Relaxed structures: Sr2CaIn3Bi6

Shear strain was applied to Sr2CaIn3Bi6 between [001] and [010]. The strain is the decrease of the right angle between them, in hundredths of a radian. Indices refer to the conventional cell of the ordered crystal (C2/m). On the tetragonal axes of the simpler crystal in which Ca and Sr aren't told apart, [001] is of the type <111> and [010] is of the type <110>. Only the atoms relaxed in the strained cells.

Sr2CaIn3Bi6 (C2/m), relaxed in r2SCAN:
{"group": "C2/m", "cell": {"a": 12.122, "b": 7.055, "c": 8.694, "beta": 91.33}, "sites": [["Bi", "4e", 0.25, 0.25, 0], ["Bi", "8j", 0.087, 0.2478, 0.3159], ["Ca", "2a", 0, 0, 0], ["In", "2b", 0, 0.5, 0], ["In", "4i", 0.1455, 0, 0.653], ["Sr", "4i", 0.1629, 0.5, 0.6577]]}

Sr2CaIn3Bi6 (C2/m), relaxed in PBEsol:
{"group": "C2/m", "cell": {"a": 11.927, "b": 6.953, "c": 8.537, "beta": 90.84}, "sites": [["Bi", "4e", 0.25, 0.25, 0], ["Bi", "8j", 0.0821, 0.2465, 0.3265], ["Ca", "2a", 0, 0, 0], ["In", "2b", 0, 0.5, 0], ["In", "4i", 0.163, 0, 0.6683], ["Sr", "4i", 0.1665, 0.5, 0.6617]]}

Sr2CaIn3Bi6 (C2/m), relaxed in HSE06:
{"group": "C2/m", "cell": {"a": 12.105, "b": 7.04, "c": 8.685, "beta": 91.12}, "sites": [["Bi", "4e", 0.25, 0.25, 0], ["Bi", "8j", 0.0878, 0.2477, 0.3169], ["Ca", "2a", 0, 0, 0], ["In", "2b", 0, 0.5, 0], ["In", "4i", 0.1481, 0, 0.6545], ["Sr", "4i", 0.1621, 0.5, 0.6584]]}

Sr2CaIn3Bi6 (C2/m), relaxed in HISS+SOC:
{"group": "C2/m", "cell": {"a": 12.018, "b": 7.169, "c": 8.664, "beta": 93.47}, "sites": [["Bi", "4e", 0.25, 0.25, 0], ["Bi", "8j", 0.0818, 0.2466, 0.3238], ["Ca", "2a", 0, 0, 0], ["In", "2b", 0, 0.5, 0], ["In", "4i", 0.1591, 0, 0.6652], ["Sr", "4i", 0.1669, 0.5, 0.6608]]}

Sr2CaIn3Bi6 (C2/m), +1.5% shear strain between [001] and [010], relaxed in r2SCAN:
{"group": "P-1", "cell": {"a": 7.012, "b": 7.014, "c": 8.694, "alpha": 88.42, "beta": 89.28, "gamma": 60.4}, "sites": [["Bi", "1c", 0, 0.5, 0], ["Bi", "1d", 0.5, 0, 0], ["Bi", "2i", 0.1604, 0.6657, 0.316], ["Bi", "2i", 0.335, 0.8388, 0.684], ["Ca", "1a", 0, 0, 0], ["In", "1e", 0.5, 0.5, 0], ["In", "2i", 0.1449, 0.1462, 0.3468], ["Sr", "2i", 0.3376, 0.3364, 0.6577]]}

Sr2CaIn3Bi6 (C2/m), +1.5% shear strain between [001] and [010], relaxed in PBEsol:
{"group": "P-1", "cell": {"a": 6.902, "b": 6.904, "c": 8.537, "alpha": 88.84, "beta": 89.7, "gamma": 60.49}, "sites": [["Bi", "1c", 0, 0.5, 0], ["Bi", "1d", 0.5, 0, 0], ["Bi", "2i", 0.1642, 0.6717, 0.3262], ["Bi", "2i", 0.3289, 0.8354, 0.6734], ["Ca", "1a", 0, 0, 0], ["In", "1e", 0.5, 0.5, 0], ["In", "2i", 0.1629, 0.1629, 0.3317], ["Sr", "2i", 0.3334, 0.3336, 0.6617]]}

Sr2CaIn3Bi6 (C2/m), +1.5% shear strain between [001] and [010], relaxed in HSE06:
{"group": "P-1", "cell": {"a": 7.002, "b": 7.004, "c": 8.69, "alpha": 88.6, "beta": 89.46, "gamma": 60.33}, "sites": [["Bi", "1c", 0, 0.5, 0], ["Bi", "1d", 0.5, 0, 0], ["Bi", "2i", 0.1593, 0.6646, 0.3166], ["Bi", "2i", 0.3361, 0.8399, 0.6833], ["Ca", "1a", 0, 0, 0], ["In", "1e", 0.5, 0.5, 0], ["In", "2i", 0.1472, 0.1482, 0.3459], ["Sr", "2i", 0.3386, 0.3375, 0.6584]]}

Sr2CaIn3Bi6 (C2/m), +3% shear strain between [001] and [010], relaxed in r2SCAN:
{"group": "P-1", "cell": {"a": 7.01, "b": 7.016, "c": 8.694, "alpha": 87.99, "beta": 89.72, "gamma": 60.41}, "sites": [["Bi", "1c", 0, 0.5, 0], ["Bi", "1d", 0.5, 0, 0], ["Bi", "2i", 0.1601, 0.6661, 0.3162], ["Bi", "2i", 0.3353, 0.8382, 0.6838], ["Ca", "1a", 0, 0, 0], ["In", "1e", 0.5, 0.5, 0], ["In", "2i", 0.1444, 0.147, 0.3465], ["Sr", "2i", 0.3382, 0.3356, 0.6578]]}

Sr2CaIn3Bi6 (C2/m), +3% shear strain between [001] and [010], relaxed in PBEsol:
{"group": "P-1", "cell": {"a": 6.901, "b": 6.905, "c": 8.538, "alpha": 91.6, "beta": 90.14, "gamma": 119.51}, "sites": [["Bi", "1c", 0, 0.5, 0], ["Bi", "1d", 0.5, 0, 0], ["Bi", "2i", 0.1639, 0.3281, 0.3258], ["Bi", "2i", 0.3294, 0.1647, 0.6733], ["Ca", "1a", 0, 0, 0], ["In", "1e", 0.5, 0.5, 0], ["In", "2i", 0.1628, 0.8373, 0.3319], ["Sr", "2i", 0.3334, 0.6663, 0.6616]]}

Sr2CaIn3Bi6 (C2/m), +3% shear strain between [001] and [010], relaxed in HSE06:
{"group": "P-1", "cell": {"a": 7.001, "b": 7.006, "c": 8.69, "alpha": 88.17, "beta": 89.9, "gamma": 60.34}, "sites": [["Bi", "1c", 0, 0.5, 0], ["Bi", "1d", 0.5, 0, 0], ["Bi", "2i", 0.1589, 0.6651, 0.3166], ["Bi", "2i", 0.3365, 0.8394, 0.6831], ["Ca", "1a", 0, 0, 0], ["In", "1e", 0.5, 0.5, 0], ["In", "2i", 0.1467, 0.1488, 0.3458], ["Sr", "2i", 0.3391, 0.3369, 0.6584]]}

Sr2CaIn3Bi6 (C2/m), +4.5% shear strain between [001] and [010], relaxed in r2SCAN:
{"group": "P-1", "cell": {"a": 7.009, "b": 7.017, "c": 8.695, "alpha": 92.44, "beta": 90.15, "gamma": 119.59}, "sites": [["Bi", "1c", 0, 0.5, 0], ["Bi", "1d", 0.5, 0, 0], ["Bi", "2i", 0.1598, 0.3335, 0.3164], ["Bi", "2i", 0.3355, 0.1625, 0.6835], ["Ca", "1a", 0, 0, 0], ["In", "1e", 0.5, 0.5, 0], ["In", "2i", 0.1439, 0.8521, 0.346], ["Sr", "2i", 0.3387, 0.6652, 0.6579]]}

Sr2CaIn3Bi6 (C2/m), +4.5% shear strain between [001] and [010], relaxed in PBEsol:
{"group": "P-1", "cell": {"a": 6.9, "b": 6.907, "c": 8.539, "alpha": 92.03, "beta": 90.57, "gamma": 119.5}, "sites": [["Bi", "1c", 0, 0.5, 0], ["Bi", "1d", 0.5, 0, 0], ["Bi", "2i", 0.1636, 0.3279, 0.3255], ["Bi", "2i", 0.3298, 0.1649, 0.6732], ["Ca", "1a", 0, 0, 0], ["In", "1e", 0.5, 0.5, 0], ["In", "2i", 0.1626, 0.8375, 0.3319], ["Sr", "2i", 0.3334, 0.6662, 0.6615]]}

Sr2CaIn3Bi6 (C2/m), +4.5% shear strain between [001] and [010], relaxed in HSE06:
{"group": "P-1", "cell": {"a": 7.0, "b": 7.007, "c": 8.691, "alpha": 92.26, "beta": 90.33, "gamma": 119.66}, "sites": [["Bi", "1c", 0, 0.5, 0], ["Bi", "1d", 0.5, 0, 0], ["Bi", "2i", 0.1585, 0.3346, 0.3168], ["Bi", "2i", 0.3368, 0.1611, 0.6829], ["Ca", "1a", 0, 0, 0], ["In", "1e", 0.5, 0.5, 0], ["In", "2i", 0.1462, 0.8505, 0.3455], ["Sr", "2i", 0.3397, 0.6637, 0.6586]]}

Sr2CaIn3Bi6 (C2/m), +4.5% shear strain between [001] and [010], relaxed in HISS+SOC:
{"group": "P-1", "cell": {"a": 6.99, "b": 7.003, "c": 8.668, "alpha": 85.66, "beta": 88.3, "gamma": 61.67}, "sites": [["Bi", "1c", 0, 0.5, 0], ["Bi", "1d", 0.5, 0, 0], ["Bi", "2i", 0.1642, 0.6723, 0.3235], ["Bi", "2i", 0.3296, 0.8343, 0.676], ["Ca", "1a", 0, 0, 0], ["In", "1e", 0.5, 0.5, 0], ["In", "2i", 0.1583, 0.1592, 0.3348], ["Sr", "2i", 0.3334, 0.3329, 0.6608]]}
